Relaxed structures from a DFT study of Rh(cyclo[CCHCHCHCH])(cod) adsorbed on Rh(211)

They can include metastable forms and reference structures, such as a clean host or a free molecule. Learned potentials proposed many of the starting structures, and made any amorphous part.

A slab (C13H16Rh121), relaxed in rev-vdW-DF2 with the first 60 atoms held:
150
Lattice="13.4753 0 0 -2.6951 13.2031 0 0 0 27.5" pbc="T T F"
Rh 6.738 0 6
Rh -0.27 1.32 6
Rh 6.199 2.641 6
Rh -0.808 3.961 6
Rh 5.66 5.281 6
Rh -1.347 6.601 6
Rh 5.121 7.922 6
Rh -1.887 9.242 6
Rh 4.582 10.562 6
Rh -2.426 11.883 6
Rh 2.156 0.44 6.778
Rh 8.624 1.76 6.778
Rh 1.617 3.081 6.778
Rh 8.085 4.401 6.778
Rh 1.078 5.721 6.778
Rh 7.546 7.042 6.778
Rh 0.539 8.362 6.778
Rh 7.007 9.682 6.778
Rh 0 11.002 6.778
Rh 6.468 12.323 6.778
Rh 11.05 0.88 7.556
Rh 4.043 2.2 7.556
Rh 10.511 3.521 7.556
Rh 3.504 4.841 7.556
Rh 9.972 6.161 7.556
Rh 2.965 7.482 7.556
Rh 9.433 8.802 7.556
Rh 2.426 10.122 7.556
Rh 8.894 11.443 7.556
Rh 1.887 12.763 7.556
Rh 0 0 8.334
Rh 6.468 1.32 8.334
Rh -0.539 2.641 8.334
Rh 5.929 3.961 8.334
Rh -1.078 5.281 8.334
Rh 5.39 6.601 8.334
Rh -1.617 7.922 8.334
Rh 4.851 9.242 8.334
Rh -2.156 10.562 8.334
Rh 4.312 11.883 8.334
Rh 8.894 0.44 9.112
Rh 1.887 1.76 9.112
Rh 8.355 3.081 9.112
Rh 1.347 4.401 9.112
Rh 7.816 5.721 9.112
Rh 0.808 7.042 9.112
Rh 7.277 8.362 9.112
Rh 0.27 9.682 9.112
Rh 6.738 11.002 9.112
Rh -0.269 12.323 9.112
Rh 4.312 0.88 9.89
Rh 10.78 2.2 9.89
Rh 3.773 3.521 9.89
Rh 10.241 4.841 9.89
Rh 3.234 6.161 9.89
Rh 9.702 7.482 9.89
Rh 2.695 8.802 9.89
Rh 9.163 10.122 9.89
Rh 2.156 11.443 9.89
Rh 8.624 12.763 9.89
Rh 5.64 5.286 10.643
Rh 5.098 7.919 10.65
Rh 4.56 10.554 10.649
Rh 4.025 13.191 10.642
Rh 13.186 1.318 10.664
Rh 6.18 2.636 10.652
Rh 12.65 3.956 10.664
Rh 12.106 6.593 10.663
Rh 11.567 9.237 10.653
Rh 11.03 11.88 10.655
Rh 2.131 0.436 11.397
Rh 8.595 1.757 11.407
Rh 1.598 3.074 11.395
Rh 8.064 4.389 11.408
Rh 1.056 5.708 11.394
Rh 7.52 7.027 11.396
Rh 0.507 8.353 11.396
Rh 6.976 9.674 11.39
Rh -0.034 10.996 11.397
Rh 6.44 12.323 11.393
Rh 11.056 0.904 12.203
Rh 4.035 2.217 12.192
Rh 10.508 3.518 12.204
Rh 3.508 4.825 12.196
Rh 9.982 6.138 12.206
Rh 2.959 7.475 12.182
Rh 9.434 8.793 12.176
Rh 2.414 10.135 12.196
Rh 8.893 11.453 12.176
Rh 1.886 12.776 12.188
Rh 0.01 0.009 13.049
Rh 6.463 1.294 13.011
Rh -0.524 2.649 13.05
Rh 5.926 3.989 13.003
Rh -1.077 5.275 13.045
Rh 5.38 6.612 13.026
Rh 11.857 7.918 13.041
Rh 4.843 9.242 13.035
Rh 11.315 10.56 13.038
Rh 4.315 11.872 13.014
Rh 8.891 0.383 13.673
Rh 1.895 1.752 13.702
Rh 1.35 4.394 13.702
Rh 7.781 5.762 13.679
Rh 0.792 7.031 13.694
Rh 7.252 8.371 13.69
Rh 0.25 9.675 13.693
Rh 6.722 10.983 13.69
Rh -0.288 12.316 13.693
Rh 8.258 3.048 13.767
Rh 3.171 6.165 14.416
Rh 9.633 7.501 14.412
Rh 2.632 8.777 14.415
Rh 9.105 10.109 14.408
Rh 2.111 11.41 14.429
Rh 8.575 12.714 14.411
Rh 4.306 0.831 14.476
Rh 10.695 2.163 14.484
Rh 3.8 3.514 14.484
Rh 10.13 4.835 14.494
Rh 6.241 2.637 15.451
C 8.274 3.042 15.845
H 7.125 0.263 16.108
C 9.359 2.079 16.198
C 8.841 4.369 16.211
H 2.39 12.347 16.331
C 5.006 0.278 16.381
H 9.174 1.028 16.422
H 3.912 4.135 16.395
H 8.215 5.235 16.439
C 6.349 0.871 16.602
C 10.53 2.797 16.612
C 10.208 4.222 16.619
H 2.551 2.201 16.663
C 4.444 3.179 16.714
H 11.383 2.374 17.144
H 3.035 0.034 17.218
H 10.796 4.964 17.16
C 3.466 2.156 17.276
C 5.711 3.462 17.328
H 6.039 4.508 17.317
C 3.918 0.675 17.365
C 6.748 1.253 18.034
H 7.844 1.303 18.073
H 3.172 2.499 18.288
H 4.282 0.463 18.388
C 6.185 2.615 18.497
H 6.453 0.445 18.729
H 6.962 3.166 19.048
H 5.349 2.474 19.206

A slab (C13H16Rh121), relaxed in rev-vdW-DF2 with the first 60 atoms held:
150
Lattice="13.4753 0 0 -2.6951 13.2031 0 0 0 27.5" pbc="T T F"
Rh 6.738 0 6
Rh -0.27 1.32 6
Rh 6.199 2.641 6
Rh -0.808 3.961 6
Rh 5.66 5.281 6
Rh -1.347 6.601 6
Rh 5.121 7.922 6
Rh -1.887 9.242 6
Rh 4.582 10.562 6
Rh -2.426 11.883 6
Rh 2.156 0.44 6.778
Rh 8.624 1.76 6.778
Rh 1.617 3.081 6.778
Rh 8.085 4.401 6.778
Rh 1.078 5.721 6.778
Rh 7.546 7.042 6.778
Rh 0.539 8.362 6.778
Rh 7.007 9.682 6.778
Rh 0 11.002 6.778
Rh 6.468 12.323 6.778
Rh 11.05 0.88 7.556
Rh 4.043 2.2 7.556
Rh 10.511 3.521 7.556
Rh 3.504 4.841 7.556
Rh 9.972 6.161 7.556
Rh 2.965 7.482 7.556
Rh 9.433 8.802 7.556
Rh 2.426 10.122 7.556
Rh 8.894 11.443 7.556
Rh 1.887 12.763 7.556
Rh 0 0 8.334
Rh 6.468 1.32 8.334
Rh -0.539 2.641 8.334
Rh 5.929 3.961 8.334
Rh -1.078 5.281 8.334
Rh 5.39 6.601 8.334
Rh -1.617 7.922 8.334
Rh 4.851 9.242 8.334
Rh -2.156 10.562 8.334
Rh 4.312 11.883 8.334
Rh 8.894 0.44 9.112
Rh 1.887 1.76 9.112
Rh 8.355 3.081 9.112
Rh 1.347 4.401 9.112
Rh 7.816 5.721 9.112
Rh 0.808 7.042 9.112
Rh 7.277 8.362 9.112
Rh 0.27 9.682 9.112
Rh 6.738 11.002 9.112
Rh -0.269 12.323 9.112
Rh 4.312 0.88 9.89
Rh 10.78 2.2 9.89
Rh 3.773 3.521 9.89
Rh 10.241 4.841 9.89
Rh 3.234 6.161 9.89
Rh 9.702 7.482 9.89
Rh 2.695 8.802 9.89
Rh 9.163 10.122 9.89
Rh 2.156 11.443 9.89
Rh 8.624 12.763 9.89
Rh 6.178 2.636 10.648
Rh 5.637 5.288 10.641
Rh 4.561 10.557 10.647
Rh 4.026 13.197 10.646
Rh 13.185 1.317 10.654
Rh 12.653 3.957 10.658
Rh 12.117 6.594 10.661
Rh 5.101 7.92 10.65
Rh 11.566 9.232 10.661
Rh 11.029 11.877 10.655
Rh 2.128 0.431 11.398
Rh 8.586 1.765 11.416
Rh 1.588 3.068 11.399
Rh 8.054 4.389 11.405
Rh 1.055 5.709 11.4
Rh 7.52 7.032 11.397
Rh 0.508 8.356 11.4
Rh 6.979 9.67 11.392
Rh -0.034 10.994 11.396
Rh 6.439 12.319 11.395
Rh 11.052 0.887 12.182
Rh 4.034 2.21 12.185
Rh 10.49 3.518 12.194
Rh 3.494 4.824 12.189
Rh 9.983 6.149 12.197
Rh 2.959 7.483 12.18
Rh 9.438 8.774 12.197
Rh 2.417 10.138 12.198
Rh 8.895 11.43 12.178
Rh 1.89 12.782 12.191
Rh 0.009 0.002 13.044
Rh 6.471 1.321 13.018
Rh -0.534 2.645 13.038
Rh 5.907 3.993 12.988
Rh 12.394 5.284 13.038
Rh 5.37 6.62 13.018
Rh 11.846 7.915 13.045
Rh 4.841 9.254 13.033
Rh 11.314 10.554 13.042
Rh 4.323 11.882 13.01
Rh 8.894 0.42 13.696
Rh 1.894 1.749 13.706
Rh 1.342 4.388 13.704
Rh 7.78 5.73 13.677
Rh 0.797 7.035 13.698
Rh 7.245 8.38 13.676
Rh 0.255 9.682 13.698
Rh 6.725 10.998 13.694
Rh -0.289 12.314 13.695
Rh 8.28 3.064 13.799
Rh 10.75 2.134 14.413
Rh 3.171 6.159 14.413
Rh 2.632 8.779 14.417
Rh 9.106 10.102 14.418
Rh 2.127 11.418 14.437
Rh 8.575 12.729 14.41
Rh 4.328 0.841 14.473
Rh 3.762 3.531 14.468
Rh 10.257 4.794 14.477
Rh 9.569 7.437 14.535
Rh 6.174 2.754 15.432
C 7.849 4.056 15.691
C 7.522 5.511 15.736
H 7.349 0.434 15.777
H 6.502 5.86 15.926
H 2.785 12.291 16.142
C 8.688 6.276 16.24
C 5.271 0.212 16.256
C 9.214 3.976 16.26
C 6.57 0.919 16.395
H 9.65 3.05 16.646
H 3.821 3.899 16.6
C 9.713 5.29 16.56
H 2.696 1.801 16.71
H 8.552 7.182 16.847
C 4.446 3.01 16.869
H 10.59 5.502 17.172
C 3.6 1.84 17.34
H 0.747 12.889 17.265
C 4.245 0.433 17.356
C 5.707 3.349 17.439
H 5.933 4.415 17.525
H 8.172 1.535 17.648
C 7.112 1.268 17.779
H 4.728 0.247 18.334
H 7.1 0.368 18.425
H 3.249 2.079 18.364
C 6.381 2.445 18.457
H 7.1 3.036 19.042
H 5.628 2.079 19.176

A slab (C13H16Rh121), relaxed in rev-vdW-DF2 with the first 60 atoms held:
150
Lattice="13.4753 0 0 -2.6951 13.2031 0 0 0 27.5" pbc="T T F"
Rh 6.738 0 6
Rh -0.27 1.32 6
Rh 6.199 2.641 6
Rh -0.808 3.961 6
Rh 5.66 5.281 6
Rh -1.347 6.601 6
Rh 5.121 7.922 6
Rh -1.887 9.242 6
Rh 4.582 10.562 6
Rh -2.426 11.883 6
Rh 2.156 0.44 6.778
Rh 8.624 1.76 6.778
Rh 1.617 3.081 6.778
Rh 8.085 4.401 6.778
Rh 1.078 5.721 6.778
Rh 7.546 7.042 6.778
Rh 0.539 8.362 6.778
Rh 7.007 9.682 6.778
Rh 0 11.002 6.778
Rh 6.468 12.323 6.778
Rh 11.05 0.88 7.556
Rh 4.043 2.2 7.556
Rh 10.511 3.521 7.556
Rh 3.504 4.841 7.556
Rh 9.972 6.161 7.556
Rh 2.965 7.482 7.556
Rh 9.433 8.802 7.556
Rh 2.426 10.122 7.556
Rh 8.894 11.443 7.556
Rh 1.887 12.763 7.556
Rh 0 0 8.334
Rh 6.468 1.32 8.334
Rh -0.539 2.641 8.334
Rh 5.929 3.961 8.334
Rh -1.078 5.281 8.334
Rh 5.39 6.601 8.334
Rh -1.617 7.922 8.334
Rh 4.851 9.242 8.334
Rh -2.156 10.562 8.334
Rh 4.312 11.883 8.334
Rh 8.894 0.44 9.112
Rh 1.887 1.76 9.112
Rh 8.355 3.081 9.112
Rh 1.347 4.401 9.112
Rh 7.816 5.721 9.112
Rh 0.808 7.042 9.112
Rh 7.277 8.362 9.112
Rh 0.27 9.682 9.112
Rh 6.738 11.002 9.112
Rh -0.269 12.323 9.112
Rh 4.312 0.88 9.89
Rh 10.78 2.2 9.89
Rh 3.773 3.521 9.89
Rh 10.241 4.841 9.89
Rh 3.234 6.161 9.89
Rh 9.702 7.482 9.89
Rh 2.695 8.802 9.89
Rh 9.163 10.122 9.89
Rh 2.156 11.443 9.89
Rh 8.624 12.763 9.89
Rh 4.561 10.56 10.65
Rh 13.185 1.317 10.653
Rh 6.176 2.639 10.66
Rh 12.653 3.957 10.656
Rh 5.638 5.284 10.653
Rh 12.117 6.595 10.656
Rh 5.102 7.919 10.65
Rh 11.565 9.233 10.66
Rh 11.027 11.878 10.654
Rh 4.026 13.199 10.652
Rh 2.125 0.431 11.395
Rh 8.588 1.767 11.418
Rh 1.589 3.072 11.395
Rh 8.053 4.389 11.41
Rh 1.058 5.71 11.395
Rh 7.52 7.031 11.401
Rh 0.507 8.354 11.395
Rh 6.977 9.671 11.391
Rh -0.035 10.996 11.395
Rh 6.436 12.319 11.394
Rh 11.05 0.887 12.181
Rh 4.031 2.208 12.179
Rh 10.493 3.525 12.189
Rh 3.504 4.824 12.199
Rh 9.983 6.155 12.186
Rh 2.962 7.477 12.178
Rh 9.435 8.776 12.195
Rh 2.42 10.124 12.174
Rh 8.892 11.431 12.178
Rh 1.888 12.781 12.192
Rh 0.003 0.002 13.039
Rh 6.481 1.321 13.038
Rh -0.533 2.647 13.038
Rh 5.92 3.981 13.05
Rh -1.077 5.288 13.028
Rh 5.373 6.616 13.02
Rh 11.846 7.916 13.042
Rh 4.837 9.254 13.033
Rh 11.309 10.555 13.037
Rh 4.309 11.887 13.038
Rh 8.893 0.421 13.696
Rh 1.878 1.75 13.692
Rh 1.335 4.401 13.699
Rh 7.786 5.741 13.685
Rh 0.794 7.039 13.695
Rh 7.245 8.388 13.676
Rh 0.247 9.678 13.693
Rh 6.719 11.001 13.694
Rh -0.28 12.316 13.696
Rh 8.296 3.07 13.783
Rh 4.291 0.869 14.425
Rh 10.752 2.139 14.407
Rh 3.167 6.168 14.414
Rh 2.629 8.791 14.412
Rh 9.102 10.111 14.416
Rh 2.091 11.409 14.409
Rh 8.571 12.732 14.41
Rh 3.729 3.513 14.479
Rh 10.271 4.81 14.456
Rh 9.584 7.452 14.522
Rh 6.254 2.758 15.494
C 7.877 4.181 15.68
C 7.546 5.624 15.758
H 6.529 5.984 15.929
H 6.507 0.05 15.985
C 9.254 4.097 16.23
C 8.714 6.392 16.254
H 3.429 3.604 16.369
H 3.201 1.134 16.519
C 9.751 5.409 16.541
H 9.693 3.172 16.614
C 6.276 0.859 16.689
H 8.328 1.442 16.65
C 4.328 2.955 16.668
H 8.58 7.285 16.878
H 5.341 4.795 17.017
C 7.345 1.689 17.07
H 10.636 5.617 17.142
C 3.888 1.621 17.245
C 5.396 3.722 17.224
H 2 12.829 17.436
C 5.051 0.66 17.566
H 3.266 1.796 18.146
C 7.346 2.486 18.354
H 8.23 3.138 18.361
C 6.083 3.356 18.534
H 5.346 0.759 18.622
H 6.36 4.287 19.05
H 7.467 1.799 19.213
H 5.355 2.851 19.19
